Relaxed point defects in La2Mo3O12 (C2/c)

Each is one defect in a periodic cell, named by the atoms that it adds and removes. Nearby atoms may have rearranged, and its site needn't be the most stable one. Unless it was free, the lattice is the bulk crystal's, which may come from another functional.

One interstitial La atom (La13Mo18O72, charge +2, atomic moments summing to 0.9 μB), loosely relaxed in r2SCAN:
103
Lattice="0 11.9098 0 3.7726 0 -11.4288 -11.3906 5.9549 0.0007" pbc="T T T"
O 3.104 3.261 -11.027
O -1.342 6.562 -10.957
O -4.463 15.212 -10.984
O 2.402 12.419 -10.9
O -5.141 12.473 -10.916
O -0.565 9.418 -10.844
Mo -2.783 7.574 -10.558
Mo -6.632 13.471 -10.567
Mo 0.914 1.466 -10.543
La 1.01 7.393 -10.441
La -6.644 7.527 -10.381
La -2.909 13.445 -10.439
O 3.285 6.591 -10.289
O -4.26 6.706 -10.255
O -5.232 9.557 -10.165
O -1.405 3.574 -10.051
O -0.562 12.399 -10.135
O 2.424 9.531 -10.011
O -3.195 11.326 -9.067
O -6.389 14.323 -9.053
O 1.202 2.327 -9.049
O 0.382 5.554 -8.952
O -2.454 8.424 -8.993
O -7.27 5.6 -8.895
Mo -0.973 4.52 -8.575
Mo -4.773 10.44 -8.604
La -1.005 10.439 -8.586
Mo -8.567 16.425 -8.54
O -2.318 5.561 -8.2
O 0.519 8.443 -8.174
O -6.14 11.494 -8.188
O -6.928 8.37 -8.085
O 1.329 11.387 -8.141
O -3.137 14.241 -8.099
O -0.535 3.585 -7.093
O -8.138 15.468 -7.097
O -4.275 9.572 -7.039
O -1.351 12.411 -7.025
O -9.084 12.669 -6.886
O -5.245 6.581 -6.846
La -6.653 13.372 -6.791
La 0.971 1.578 -6.693
La -2.98 7.429 -6.712
Mo -6.709 7.517 -6.565
Mo 0.839 7.599 -6.601
Mo -2.836 13.377 -6.61
O -1.335 9.415 -6.309
O -8.197 6.498 -6.23
O -0.596 6.589 -6.188
O -4.325 12.433 -6.243
O -8.849 9.243 -6.149
O -5.071 15.167 -6.131
O -2.406 2.567 -5.331
O -6.317 8.629 -5.26
O 1.17 8.752 -5.322
O -7.087 11.421 -5.252
O -3.259 5.409 -5.245
O 0.498 11.454 -5.174
Mo -4.75 4.429 -4.867
Mo -8.534 10.402 -4.852
Mo -0.948 10.431 -4.849
La -0.967 4.519 -4.669
La -4.777 10.45 -4.728
La -8.533 16.428 -4.651
O -6.233 5.336 -4.582
O 1.365 5.344 -4.621
O -2.389 11.382 -4.597
O -3.239 8.428 -4.368
O 0.525 2.471 -4.33
O -7.104 14.366 -4.349
O -4.442 3.621 -3.336
O -8.246 9.603 -3.316
O -0.729 9.562 -3.344
O -5.324 12.377 -3.276
O -9.084 6.461 -3.238
O -1.515 6.459 -3.216
Mo -2.853 7.506 -2.852
Mo -6.665 13.419 -2.878
Mo -10.441 7.478 -2.848
O -4.2 6.469 -2.488
O -8.024 12.41 -2.475
O -0.394 12.388 -2.458
O -1.263 3.626 -2.396
O -4.939 9.547 -2.381
O -8.877 15.583 -2.379
O -10.012 8.416 -1.371
O -6.237 14.37 -1.396
O -2.441 8.431 -1.34
La -4.759 4.495 -1.06
O -7.082 5.357 -1.095
O -10.883 11.3 -1.124
O -3.282 11.376 -1.141
La -8.557 10.474 -1.027
La -0.909 10.469 -1.031
Mo -0.972 4.437 -0.865
Mo -4.727 10.426 -0.885
Mo -8.571 16.372 -0.837
O -6.179 11.437 -0.57
O -2.469 5.412 -0.486
O -3.297 2.563 -0.395
O -10.022 5.483 -0.432
O -6.857 8.721 -0.415
O -10.795 14.601 -0.431

One interstitial Mo atom (La12Mo19O72, charge +6), loosely relaxed in r2SCAN:
103
Lattice="0 11.9098 0 3.7726 0 -11.4288 -11.3906 5.9549 0.0007" pbc="T T T"
O 2.925 3.056 -10.989
O -1.225 6.516 -11.027
O -5.145 12.364 -10.972
O 2.547 12.32 -10.864
O -4.71 14.928 -10.836
O -0.254 9.368 -10.662
Mo 1.495 1.842 -10.635
Mo -6.591 13.354 -10.601
La 1.132 7.142 -10.508
La -6.427 7.391 -10.367
Mo -2.539 7.562 -10.394
La -2.828 13.406 -10.373
O -7.944 12.297 -10.327
O -4.1 6.812 -10.16
O -1.474 3.477 -10.104
O -5.217 9.545 -10.085
O 2.236 9.612 -10.054
O -0.103 12.055 -9.895
Mo 0.565 10.532 -9.372
O 0.377 5.34 -9.087
O -3.257 11.351 -9.072
O -6.876 14.464 -9.056
O 1.053 2.282 -9.019
O -6.725 5.339 -8.886
O -2.054 8.129 -8.807
Mo -4.746 10.548 -8.659
Mo -0.983 4.367 -8.599
Mo -7.872 16.043 -8.556
O -5.976 11.781 -8.359
O 1.98 11.241 -8.292
O -2.294 5.422 -8.172
O 1.263 7.853 -8.165
O -7.162 8.155 -8.211
O -3.078 14.177 -8.076
O -0.271 9.944 -7.967
O -4.437 9.527 -7.22
O -0.518 3.492 -7.082
O -7.803 15.575 -6.867
O -5.424 6.622 -6.757
Mo 0.208 8.209 -6.79
La 0.904 1.428 -6.672
La -3.167 7.319 -6.726
O -1.423 12.429 -6.679
Mo -6.881 7.578 -6.557
La -6.563 13.374 -6.609
Mo -2.869 13.422 -6.498
O -0.65 6.728 -6.389
O -8.853 9.102 -6.266
O -4.342 12.396 -6.157
O -8.231 6.487 -6.055
O -5.031 15.092 -6.123
O -1.415 9.219 -6.009
O 1.298 8.604 -5.534
O -7.143 11.401 -5.372
O -2.493 2.692 -5.253
O -6.435 8.775 -5.322
O -3.299 5.401 -5.214
O 0.53 11.364 -5.171
Mo -8.526 10.278 -4.973
O 1.416 5.276 -4.925
Mo -4.708 4.315 -4.799
La -0.93 4.528 -4.821
Mo -1.003 10.492 -4.762
La -4.805 10.427 -4.697
O -6.195 5.182 -4.495
La -8.529 16.422 -4.527
O 0.535 2.407 -4.366
O -2.461 11.336 -4.355
O -3.394 8.333 -4.342
O -7.153 14.303 -4.293
O -8.367 9.564 -3.358
O -4.421 3.479 -3.28
O -1.501 6.398 -3.307
O -0.607 9.574 -3.337
O -5.377 12.343 -3.268
O -9.081 6.475 -3.119
Mo -2.899 7.362 -2.901
Mo -10.452 7.492 -2.837
Mo -6.719 13.355 -2.825
O -1.196 3.514 -2.509
O -4.201 6.285 -2.481
O -0.38 12.366 -2.458
O -5.167 9.548 -2.358
O -8.051 12.3 -2.446
O -8.921 15.471 -2.293
O -2.511 8.317 -1.407
O -10.122 8.454 -1.302
O -6.346 14.325 -1.331
O -10.822 11.183 -1.214
La -4.82 4.375 -1.073
La -8.429 10.351 -1.082
La -0.938 10.392 -1.118
O -3.316 11.123 -1.136
Mo -0.862 4.293 -1.011
O -7.129 5.146 -0.846
Mo -4.8 10.28 -0.836
Mo -8.617 16.157 -0.712
O -2.321 5.239 -0.628
O -6.055 11.492 -0.524
O -10.932 14.325 -0.484
O -3.438 2.267 -0.408
O -10.033 5.305 -0.338
O -6.509 8.929 -0.112

One interstitial Mo atom (La12Mo19O72, charge +5, atomic moments summing to 0.9 μB), loosely relaxed in r2SCAN:
103
Lattice="0 11.9098 0 3.7726 0 -11.4288 -11.3906 5.9549 0.0007" pbc="T T T"
O -1.283 6.538 -11.058
O 2.849 2.949 -11.047
O 2.534 12.286 -10.889
O -5.193 12.407 -10.909
O -4.679 14.99 -10.877
O -0.348 9.398 -10.738
Mo 1.329 1.7 -10.626
Mo -6.644 13.404 -10.568
La 1.056 7.174 -10.468
Mo -2.655 7.564 -10.496
La -6.511 7.41 -10.385
La -2.869 13.408 -10.38
O 3.375 6.42 -10.291
O -4.196 6.757 -10.309
O -1.5 3.474 -10.104
O -5.221 9.531 -10.053
O 2.218 9.603 -9.983
O -0.068 12.153 -9.948
Mo 0.608 10.56 -9.393
O 0.294 5.371 -9.087
O 1.112 2.378 -9.043
O -3.315 11.394 -9.029
O -6.812 14.481 -9.02
O -6.689 5.381 -8.868
O -2.245 8.154 -8.901
Mo -1.037 4.366 -8.593
Mo -4.768 10.525 -8.615
Mo -7.848 16.099 -8.522
O 2.009 11.298 -8.292
O -6.044 11.693 -8.286
O -2.358 5.407 -8.165
O -7.105 8.191 -8.172
O -0.07 9.629 -8.053
O -3.072 14.207 -8.079
O 1.508 7.586 -8.007
O -4.418 9.517 -7.171
O -0.528 3.492 -7.087
Mo 0.373 8.088 -6.764
O -1.388 12.433 -6.759
O -7.8 15.566 -6.83
La 0.939 1.452 -6.696
O -5.374 6.656 -6.695
La -3.094 7.347 -6.722
La -6.578 13.387 -6.61
Mo -6.839 7.602 -6.523
Mo -2.845 13.407 -6.523
O -0.63 6.677 -6.392
O -8.841 9.127 -6.251
O -4.327 12.397 -6.177
O -5.013 15.087 -6.107
O -8.196 6.512 -6.045
O -1.312 9.177 -6.048
O 1.365 8.537 -5.439
O -2.464 2.651 -5.259
O -6.436 8.805 -5.276
O -7.144 11.426 -5.328
O -3.27 5.392 -5.214
O 0.566 11.346 -5.233
O 1.418 5.284 -4.897
Mo -8.518 10.291 -4.946
Mo -4.686 4.32 -4.794
La -0.925 4.516 -4.796
Mo -0.956 10.457 -4.815
La -4.781 10.437 -4.681
O -6.174 5.185 -4.479
O -2.424 11.31 -4.45
La -8.503 16.42 -4.543
O 0.55 2.415 -4.373
O -3.344 8.356 -4.342
O -7.124 14.303 -4.278
O -0.581 9.577 -3.356
O -4.387 3.494 -3.274
O -1.48 6.407 -3.296
O -8.375 9.573 -3.332
O -5.365 12.327 -3.24
O -9.072 6.461 -3.149
Mo -2.871 7.382 -2.894
Mo -10.434 7.484 -2.849
Mo -6.71 13.346 -2.813
O -1.241 3.534 -2.495
O -4.182 6.312 -2.489
O -0.376 12.37 -2.49
O -5.115 9.532 -2.356
O -8.063 12.317 -2.429
O -8.953 15.463 -2.313
O -2.474 8.327 -1.397
O -10.087 8.419 -1.315
O -6.335 14.328 -1.338
O -3.316 11.198 -1.166
La -4.841 4.412 -1.073
La -8.477 10.379 -1.053
La -0.949 10.408 -1.147
O -10.879 11.111 -1.073
Mo -0.954 4.251 -0.95
O -7.142 5.174 -0.969
Mo -4.787 10.323 -0.846
Mo -8.633 16.197 -0.758
O -2.386 5.248 -0.56
O -6.085 11.498 -0.504
O -10.947 14.39 -0.458
O -3.459 2.329 -0.448
O -10.064 5.328 -0.381
O -6.633 8.913 -0.218

O in place of one La atom (La11Mo18O73, charge +1, atomic moments summing to 1.7 μB), loosely relaxed in r2SCAN:
102
Lattice="0 11.9098 0 3.7726 0 -11.4288 -11.3906 5.9549 0.0007" pbc="T T T"
O -1.17 6.502 -11.119
O -0.653 9.233 -11.026
O -4.473 15.193 -10.991
O -5.167 12.426 -10.945
Mo -2.757 7.303 -10.792
O -4.002 6.008 -10.741
O 2.206 12.2 -10.745
Mo 0.977 1.48 -10.481
O -0.586 12.628 -10.523
Mo -6.628 13.433 -10.501
O 3.188 2.914 -10.417
La 1.019 7.512 -10.354
La -2.899 13.406 -10.434
O -1.26 3.503 -10.145
O 3.269 6.641 -10.086
O 2.496 9.576 -9.981
O -4.907 9.672 -10.049
O -7.15 8.411 -9.73
O -2.723 8.038 -9.208
O 0.431 5.483 -9.005
O -6.249 14.309 -9.027
O 1.139 2.168 -8.884
O -3.246 11.633 -8.848
O -7.444 5.877 -8.659
Mo -0.907 4.438 -8.619
Mo -4.615 10.571 -8.573
Mo 2.781 10.56 -8.477
O -7.348 8.753 -8.378
O -2.262 5.462 -8.268
O -6.055 11.521 -8.236
O 0.597 8.361 -8.123
O -3.099 14.358 -8.148
O 1.296 11.34 -7.987
O -5.369 6.699 -7.171
O -0.501 3.548 -7.1
O -4.258 9.519 -7.135
O -8.09 15.511 -7.058
La -2.885 7.436 -6.826
Mo -6.848 7.509 -6.844
O -9.065 12.616 -6.835
O -1.485 12.603 -6.758
La -6.706 13.393 -6.791
La 0.811 1.417 -6.612
Mo 0.861 7.576 -6.57
Mo -2.953 13.544 -6.593
O -0.577 6.51 -6.238
O -8.85 9.102 -6.203
O -1.287 9.165 -6.158
O -4.372 12.469 -6.212
O -5.052 15.103 -6.204
O -8.13 6.492 -6.145
O -6.334 8.587 -5.596
O -3.314 5.46 -5.363
O -2.587 2.785 -5.293
O 1.242 8.701 -5.256
O -7.079 11.317 -5.33
O 0.477 11.361 -5.111
Mo -4.674 4.336 -4.915
Mo -8.517 10.295 -4.923
La -0.95 4.535 -4.793
Mo -0.961 10.288 -4.824
O -6.147 5.237 -4.685
La -4.76 10.43 -4.712
O 1.394 5.235 -4.628
O -2.447 11.181 -4.577
La -8.541 16.391 -4.627
O -3.326 8.36 -4.379
O 0.41 2.402 -4.348
O -7.086 14.316 -4.335
O -8.16 9.542 -3.384
O -4.399 3.58 -3.332
O -1.43 6.49 -3.343
O -0.73 9.47 -3.284
O -5.38 12.311 -3.256
O -9.152 6.417 -3.195
Mo 0.839 1.462 -2.851
Mo -2.803 7.456 -2.897
Mo -6.677 13.396 -2.837
O -4.071 6.324 -2.505
O -1.235 3.805 -2.445
O -5.061 9.52 -2.43
O -8.048 12.413 -2.412
O -0.52 12.369 -2.389
O -8.568 15.646 -2.303
O -10.197 8.511 -1.512
O -2.419 8.337 -1.364
O -6.129 14.323 -1.37
O -6.906 5.436 -1.271
O -3.304 11.255 -1.224
La -4.622 4.406 -1.086
La -8.541 10.354 -1.012
La -0.953 10.416 -0.974
Mo -4.78 10.361 -0.908
Mo -1.088 4.135 -0.76
Mo -8.524 16.453 -0.73
O -7.008 8.469 -0.57
O -10.956 10.885 -0.574
O -2.274 5.393 -0.455
O -6.276 11.322 -0.509
O -10.082 17.209 -0.533
O -10.835 14.481 -0.412
O -2.643 2.806 -0.348

O in place of one La atom (La11Mo18O73, charge +3, atomic moments summing to 1.7 μB), loosely relaxed in r2SCAN:
102
Lattice="0 11.9098 0 3.7726 0 -11.4288 -11.3906 5.9549 0.0007" pbc="T T T"
O -1.133 6.405 -11.129
O -0.887 9.042 -10.999
O -3.72 6.068 -10.948
O -5.142 12.47 -10.901
Mo -2.335 7.714 -10.834
O 2.297 12.156 -10.784
O -4.446 15.174 -10.805
Mo 1.064 1.44 -10.494
O -0.526 12.614 -10.466
Mo -6.5 13.545 -10.51
La 1.144 7.387 -10.354
O -7.952 12.628 -10.344
La -2.785 13.431 -10.35
O -7.925 9.531 -10.207
O -1.206 3.501 -10.146
O 2.558 9.411 -10.095
O -4.924 9.741 -10.062
O -7.298 8.545 -9.627
O -2.799 8.002 -9.195
O 0.447 5.508 -8.969
O -6.268 14.294 -8.972
O 1.316 2.202 -8.944
O -7.3 5.567 -8.808
O -3.271 11.646 -8.806
Mo -0.896 4.455 -8.619
Mo 2.815 10.437 -8.558
Mo -4.656 10.599 -8.552
O -2.266 5.445 -8.239
O 0.584 8.374 -8.206
O -7.338 8.817 -8.229
O -6.085 11.559 -8.222
O 1.401 11.383 -8.124
O -3.093 14.38 -8.129
O -5.421 6.806 -7.15
O -0.476 3.53 -7.131
O -4.329 9.526 -7.117
O -8.133 15.437 -7.068
O -9.087 12.624 -6.903
La -2.936 7.424 -6.782
O -1.469 12.614 -6.762
La 0.84 1.398 -6.688
Mo -6.849 7.643 -6.7
La -6.735 13.372 -6.687
Mo 0.846 7.596 -6.636
Mo -2.944 13.54 -6.588
O -0.589 6.537 -6.285
O -8.127 6.501 -6.217
O -1.33 9.171 -6.158
O -4.382 12.484 -6.192
O -5.109 15.146 -6.211
O -8.826 9.065 -6.116
O -2.615 2.794 -5.302
O -3.348 5.468 -5.328
O -6.328 8.583 -5.344
O 1.217 8.707 -5.308
O -7.107 11.306 -5.244
O 0.497 11.349 -5.174
Mo -4.728 4.347 -4.906
La -0.98 4.561 -4.86
Mo -8.545 10.285 -4.849
Mo -0.947 10.289 -4.837
La -4.734 10.483 -4.756
O -6.191 5.273 -4.675
O 1.377 5.25 -4.669
La -8.562 16.42 -4.715
O -2.425 11.192 -4.579
O 0.315 2.411 -4.349
O -3.378 8.368 -4.316
O -7.108 14.3 -4.33
O -1.406 6.542 -3.368
O -4.505 3.534 -3.342
O -8.31 9.547 -3.269
O -0.716 9.472 -3.29
O -9.263 6.539 -3.151
O -5.388 12.322 -3.196
Mo -2.796 7.445 -2.882
Mo 0.68 1.495 -2.844
Mo -6.675 13.431 -2.804
O -1.506 3.877 -2.554
O -0.634 12.307 -2.518
O -4.014 6.264 -2.45
O -5.2 9.57 -2.435
O -8.489 15.594 -2.383
O -8.032 12.446 -2.333
O -10.656 8.61 -1.419
O -2.462 8.346 -1.325
O -6.124 14.344 -1.318
O -3.394 11.196 -1.16
La -4.467 4.283 -1.083
O -10.982 11.142 -1.06
La -8.667 10.36 -1.009
La -1.04 10.431 -1.015
Mo -0.951 4.117 -0.941
Mo -4.877 10.336 -0.925
Mo -9.009 15.957 -0.752
O -10.099 5.39 -0.599
O -7.304 5.38 -0.642
O -7.121 8.421 -0.633
O -10.521 14.694 -0.577
O -6.297 11.301 -0.469
O -2.512 2.68 -0.391
O -2.186 5.235 -0.325

O in place of one La atom (La11Mo18O73, charge -1), loosely relaxed in r2SCAN:
102
Lattice="0 11.9098 0 3.7726 0 -11.4288 -11.3906 5.9549 0.0007" pbc="T T T"
O -4.38 15.181 -11.066
O -5.241 12.458 -11.042
O -1.366 6.522 -10.899
O -0.679 9.294 -10.946
O 2.216 12.345 -10.855
O 3.245 3.213 -10.718
Mo -3.03 7.247 -10.597
Mo -6.677 13.458 -10.567
Mo 0.956 1.596 -10.523
O -4.213 6.006 -10.532
O -6.856 8.566 -10.538
La 0.922 7.504 -10.389
O -0.61 12.687 -10.441
La -2.973 13.336 -10.435
O -5.851 9.581 -10.306
O 3.247 6.6 -10.228
O -1.363 3.534 -10.061
O 2.4 9.493 -10.036
O -3.854 10.912 -9.338
O 0.458 5.496 -8.981
O -3.141 8.089 -9.028
O -6.309 14.243 -9.03
O 1.198 2.328 -8.94
O -7.281 5.506 -8.903
Mo -0.911 4.484 -8.595
Mo -5.126 10.12 -8.455
Mo 2.807 10.449 -8.534
O -2.25 5.522 -8.186
O -3.205 14.115 -8.15
O 0.642 8.333 -8.086
O 1.418 11.439 -8.101
O -6.564 8.638 -7.961
O -6.163 11.425 -8.034
O -0.527 3.544 -7.106
O -8.12 15.443 -7.038
O -4.282 9.594 -6.939
O -5.138 6.561 -6.844
O -1.429 12.518 -6.798
O -8.986 12.569 -6.79
La 0.964 1.465 -6.721
La -2.836 7.459 -6.721
La -6.641 13.469 -6.722
Mo -6.567 7.532 -6.562
Mo 0.936 7.541 -6.539
Mo -2.89 13.453 -6.541
O -8.081 6.566 -6.297
O -0.521 6.51 -6.191
O -5.043 15.241 -6.173
O -8.808 9.246 -6.128
O -1.265 9.24 -6.119
O -4.347 12.48 -6.109
O -2.523 2.759 -5.317
O -7.005 11.409 -5.255
O -3.219 5.477 -5.208
O -6.2 8.506 -5.159
O 1.28 8.671 -5.234
O 0.534 11.398 -5.157
Mo -4.694 4.458 -4.865
Mo -8.484 10.426 -4.865
Mo -0.929 10.373 -4.803
La -0.925 4.521 -4.719
La -8.507 16.425 -4.669
O -6.176 5.358 -4.604
La -4.734 10.45 -4.589
O 0.417 2.396 -4.461
O 1.396 5.323 -4.537
O -2.416 11.271 -4.535
O -7.025 14.349 -4.366
O -3.243 8.414 -4.293
O -8.117 9.629 -3.354
O -4.457 3.622 -3.335
O -9.082 6.463 -3.326
O -0.666 9.552 -3.276
O -1.409 6.473 -3.247
O -5.347 12.371 -3.188
Mo 0.878 1.463 -2.97
Mo -2.778 7.466 -2.829
Mo -6.675 13.444 -2.833
O -4.109 6.398 -2.463
O -8.028 12.417 -2.465
O -0.489 12.383 -2.486
O -1.363 3.667 -2.442
O -8.632 15.44 -2.432
O -5.101 9.513 -2.329
O -10.156 8.59 -1.723
O -6.919 5.316 -1.353
O -2.407 8.399 -1.332
O -6.148 14.311 -1.334
O -3.308 11.274 -1.211
La -4.727 4.501 -1.031
La -8.556 10.37 -1.045
O -10.994 11.132 -1.03
La -0.881 10.525 -0.945
Mo -8.437 16.365 -0.923
Mo -1.068 4.285 -0.842
O -9.958 5.348 -0.794
Mo -4.778 10.399 -0.845
O -2.366 5.462 -0.49
O -6.293 11.357 -0.497
O -2.869 2.891 -0.355
O -7.267 8.43 -0.39
O -10.837 14.577 -0.429

O in place of one La atom (La11Mo18O73, charge -3), loosely relaxed in r2SCAN:
102
Lattice="0 11.9098 0 3.7726 0 -11.4288 -11.3906 5.9549 0.0007" pbc="T T T"
O 3.284 3.418 -11.071
O -1.316 6.402 -11.042
O -0.726 9.191 -10.969
O 2.264 12.405 -10.965
O -4.426 15.156 -11.021
O -5.223 12.404 -10.887
O -6.764 9.525 -10.673
Mo 1.009 1.652 -10.59
Mo -2.905 7.225 -10.607
O -0.536 12.722 -10.474
Mo -6.704 13.397 -10.544
O -4.15 6.08 -10.362
La 0.876 7.437 -10.411
La -2.889 13.409 -10.427
O 3.204 6.535 -10.288
O -1.338 3.514 -10.12
O 2.34 9.449 -10.085
O -4.557 9.747 -9.79
O 1.268 2.372 -8.999
O 0.392 5.485 -8.977
O -2.598 7.994 -9.036
O -6.454 14.249 -9.019
O -7.299 5.38 -8.912
Mo -0.926 4.405 -8.597
O -3.262 11.845 -8.613
Mo 2.772 10.351 -8.548
Mo -4.567 10.665 -8.34
O 1.417 11.4 -8.157
O -6.11 11.492 -8.164
O -2.276 5.387 -8.145
O 0.676 8.322 -8.093
O -3.018 14.41 -8.117
O -6.943 8.411 -7.848
O -0.448 3.511 -7.103
O -8.184 15.37 -7.027
O -4.18 9.594 -6.926
La 1.012 1.438 -6.77
O -5.141 6.576 -6.84
La -2.884 7.39 -6.754
O -9.036 12.51 -6.78
O -1.325 12.566 -6.839
La -6.692 13.373 -6.718
Mo -2.854 13.418 -6.667
Mo -6.65 7.465 -6.481
Mo 0.903 7.511 -6.543
O -8.172 6.449 -6.174
O -0.548 6.476 -6.218
O -4.378 12.472 -6.224
O -5.158 15.245 -6.212
O -1.253 9.171 -6.129
O -8.892 9.21 -5.985
O -2.56 2.63 -5.353
O -3.235 5.395 -5.258
O -6.247 8.579 -5.15
O 1.25 8.609 -5.21
O 0.513 11.332 -5.181
O -7.065 11.397 -5.192
Mo -4.76 4.453 -4.92
La -0.958 4.45 -4.777
Mo -0.954 10.324 -4.826
Mo -8.535 10.401 -4.747
La -8.552 16.385 -4.674
O -6.228 5.368 -4.603
La -4.795 10.421 -4.608
O -2.445 11.236 -4.644
O 0.352 2.304 -4.487
O 1.337 5.306 -4.482
O -7.108 14.284 -4.353
O -3.271 8.41 -4.315
O -4.517 3.584 -3.413
O -9.154 6.39 -3.276
O -1.489 6.442 -3.304
O -0.727 9.523 -3.278
O -8.197 9.631 -3.225
O -5.377 12.329 -3.177
Mo 0.79 1.392 -2.986
Mo -2.848 7.436 -2.864
Mo -6.725 13.385 -2.823
O -1.43 3.696 -2.564
O -4.214 6.381 -2.59
O -0.567 12.282 -2.52
O -5.167 9.483 -2.354
O -8.051 12.375 -2.372
O -8.716 15.407 -2.414
O -10.276 8.518 -1.742
O -2.47 8.366 -1.365
O -6.178 14.315 -1.364
O -7.005 5.298 -1.282
O 0.358 5.427 -1.297
O -3.363 11.19 -1.189
La -4.726 4.477 -1.101
Mo -1.075 4.501 -1.027
La -0.929 10.474 -0.944
Mo -8.499 16.316 -0.903
La -8.765 10.203 -0.768
Mo -4.848 10.326 -0.843
O -9.998 17.227 -0.705
O -2.494 5.558 -0.611
O -2.9 2.924 -0.423
O -7.204 8.383 -0.414
O -6.311 11.306 -0.4
O -10.823 14.514 -0.423

O in place of one La atom (La11Mo18O73, charge -5), loosely relaxed in r2SCAN:
102
Lattice="0 11.9098 0 3.7726 0 -11.4288 -11.3906 5.9549 0.0007" pbc="T T T"
O -3.415 5.517 -11.259
O -1.206 6.744 -11.267
O -4.786 7.702 -11.302
O -4.497 15.028 -11.192
O 2.79 3.206 -11.051
Mo -3.103 7.341 -10.928
O 2.122 12.448 -10.945
O -0.41 9.49 -10.83
O -5.204 12.324 -10.825
Mo 0.854 1.725 -10.622
Mo -6.729 13.281 -10.473
La 0.847 7.449 -10.421
La -2.913 13.391 -10.444
O -0.602 12.677 -10.328
O -1.466 3.542 -10.061
O 3.187 6.473 -10.04
O 2.408 9.522 -9.986
O -4.925 9.752 -9.783
O -2.89 7.74 -9.206
O 1.009 2.515 -9.004
O 0.326 5.498 -8.963
O -6.376 14.198 -8.998
O -7.289 5.481 -8.788
O -3.315 11.745 -8.694
Mo -0.93 4.366 -8.544
Mo 2.781 10.422 -8.459
Mo -4.67 10.662 -8.347
O -2.27 5.345 -8.054
O 0.667 8.334 -8.06
O 1.399 11.445 -8.078
O -3.078 14.373 -8.083
O -6.181 11.504 -8.021
O -7.049 8.424 -7.828
O -0.47 3.533 -6.993
O -5.108 6.634 -6.984
O -4.188 9.583 -6.974
O -8.169 15.402 -6.973
La 1.014 1.507 -6.768
La -2.864 7.419 -6.837
O -1.332 12.605 -6.841
La -6.716 13.427 -6.668
O -9.06 12.588 -6.62
Mo -2.858 13.443 -6.607
Mo -6.638 7.44 -6.512
Mo 0.881 7.617 -6.465
O -1.214 9.21 -6.179
O -4.359 12.454 -6.227
O -5.138 15.219 -6.165
O -8.181 6.494 -6.111
O -0.538 6.546 -6.121
O -8.938 9.334 -5.949
O -2.584 2.66 -5.288
O -3.194 5.433 -5.296
O -6.211 8.543 -5.19
O 1.222 8.759 -5.165
O -7.052 11.416 -5.116
O 0.506 11.403 -5.104
Mo -4.707 4.486 -4.922
O -6.133 5.492 -4.755
Mo -0.92 10.335 -4.829
La -0.96 4.497 -4.685
Mo -8.534 10.443 -4.661
O -2.406 11.264 -4.682
La -4.737 10.394 -4.607
O 0.295 2.346 -4.472
O -3.205 8.403 -4.41
La -8.438 16.47 -4.395
O 1.342 5.318 -4.312
O -7.125 14.28 -4.267
O -4.539 3.71 -3.372
O -0.783 9.562 -3.254
O -9.219 6.538 -3.204
O -1.471 6.499 -3.238
O -8.148 9.529 -3.222
O -5.258 12.341 -3.235
Mo 0.711 1.499 -2.926
Mo -2.834 7.517 -2.872
Mo -6.681 13.274 -2.825
O -4.175 6.438 -2.619
O -1.38 3.715 -2.489
O -4.866 9.463 -2.428
O -8 12.208 -2.433
O -0.593 12.351 -2.413
O -9.235 15.356 -2.389
O -7.205 4.893 -2.227
O -10.337 8.652 -1.705
O -6.267 14.243 -1.388
O -2.442 8.398 -1.343
O -3.338 11.257 -1.241
La -5.022 4.699 -1.019
Mo -8.549 16.261 -1.011
Mo -1.086 4.403 -0.862
La -0.946 10.511 -0.866
O -10.934 11.216 -0.901
La -8.55 10.053 -0.788
Mo -4.77 10.32 -0.837
O -9.975 17.218 -0.587
O -3.418 2.774 -0.539
O -2.49 5.502 -0.513
O -6.478 8.855 -0.497
O -6.196 11.412 -0.516
O -10.983 14.365 -0.325
